Relaxed structures: F-43m LuNiSb(110) on Pn-3m Cu2O(110)

1 cell of LuNiSb(110) on 1 of Cu2O(110), with [1-10] along [001]; the film is strained by −3.3% and −3.3% in the plane and +2.4% along its normal. The learned potential PET-MAD placed the film on the substrate, for up to three pairs of terminations. DFT then relaxed up to 6 Å on each side of the interface, with the rest of the substrate held and the rest of the film rigid, and the same atoms of each slab alone.

The interface (32 Cu, 11 Lu, 11 Ni, 16 O and 11 Sb atoms), relaxed in r2SCAN+rVV10:
81
Lattice="4.2398 0 0 0 5.996 0 0 0 60.48" pbc="T T F"
Cu 1.817 3.002 6.806
O 2.245 0.005 7.488
O 0.049 3.002 7.459
Cu 3.363 1.411 7.617
Cu 3.365 4.595 7.621
Cu 1.143 0.005 8.935
Cu 0.923 2.997 9.122
O 0.05 0.005 10.435
Cu 3.24 1.518 10.478
O 2.153 3.004 10.501
Cu 3.244 4.486 10.473
Cu 1.06 0 11.957
Cu 1.06 2.998 11.957
O 2.12 0 13.456
Cu 3.18 1.499 13.456
O 0 2.998 13.456
Cu 3.18 4.497 13.456
Cu 1.06 0 14.955
Cu 1.06 2.998 14.955
O 0 0 16.454
Cu 3.18 1.499 16.454
O 2.12 2.998 16.454
Cu 3.18 4.497 16.454
Cu 1.06 0 17.953
Cu 1.06 2.998 17.953
O 2.12 0 19.452
Cu 3.18 1.499 19.452
O 0 2.998 19.452
Cu 3.18 4.497 19.452
Cu 1.06 0 20.951
Cu 1.06 2.998 20.951
O 0 0 22.45
Cu 3.18 1.499 22.45
O 2.12 2.998 22.45
Cu 3.18 4.497 22.45
Cu 1.06 0 23.949
Cu 1.06 2.998 23.949
O 2.234 0.003 25.346
Cu 3.266 1.522 25.396
Cu 3.27 4.485 25.396
O 0.104 3.002 25.524
Cu 1.002 0.023 26.701
Cu 0.968 3.048 27.157
O 3.899 0.046 27.936
Cu 2.819 1.516 28.247
Cu 2.944 4.513 28.289
O 1.901 3.057 28.764
Cu 0.754 0.169 29.457
Lu 2.185 3.047 30.867
Sb 2.317 0.072 31.294
Ni 0.125 4.612 31.299
Sb 0.129 3.055 33.317
Ni 2.25 1.611 33.417
Lu 0.144 0.052 33.454
Sb 2.262 0.107 35.65
Lu 2.259 3.081 35.601
Ni 0.141 4.586 35.642
Lu 0.141 0.072 37.861
Ni 2.261 1.596 37.861
Sb 0.141 3.097 37.861
Sb 2.261 0.099 40.105
Lu 2.261 3.07 40.105
Ni 0.141 4.594 40.104
Lu 0.141 0.072 42.349
Ni 2.261 1.596 42.348
Sb 0.141 3.097 42.349
Sb 2.261 0.099 44.592
Lu 2.261 3.07 44.593
Ni 0.141 4.594 44.592
Lu 0.141 0.072 46.837
Ni 2.261 1.596 46.836
Sb 0.141 3.097 46.836
Sb 2.26 0.103 49.071
Lu 2.259 3.075 49.069
Ni 0.14 4.595 49.074
Lu 0.139 0.076 51.322
Ni 2.259 1.609 51.304
Sb 0.138 3.084 51.314
Ni 0.139 4.638 53.401
Lu 2.257 3.058 53.58
Sb 2.257 0.092 53.664

The strained slab of F-43m LuNiSb(110) alone (11 Lu, 11 Ni and 11 Sb atoms), relaxed in r2SCAN+rVV10:
33
Lattice="4.2398 0 0 0 5.996 0 0 0 35.84" pbc="T T F"
Sb 2.302 0.16 6.583
Lu 2.302 3.134 6.752
Ni 0.182 4.678 6.915
Lu 0.182 0.109 8.947
Ni 2.302 1.675 8.983
Sb 0.182 3.116 8.962
Sb 2.302 0.14 11.196
Lu 2.302 3.116 11.199
Ni 0.182 4.628 11.206
Lu 0.182 0.106 13.433
Ni 2.302 1.63 13.432
Sb 0.183 3.131 13.432
Sb 2.303 0.133 15.676
Lu 2.302 3.104 15.677
Ni 0.182 4.628 15.676
Lu 0.182 0.106 17.921
Ni 2.302 1.63 17.92
Sb 0.183 3.131 17.92
Sb 2.303 0.133 20.164
Lu 2.302 3.104 20.165
Ni 0.182 4.628 20.164
Lu 0.182 0.106 22.408
Ni 2.302 1.63 22.408
Sb 0.183 3.131 22.408
Sb 2.302 0.137 24.643
Lu 2.3 3.109 24.641
Ni 0.181 4.629 24.645
Lu 0.181 0.11 26.894
Ni 2.3 1.643 26.875
Sb 0.179 3.118 26.885
Ni 0.181 4.673 28.973
Sb 2.298 0.126 29.235
Lu 2.299 3.092 29.152
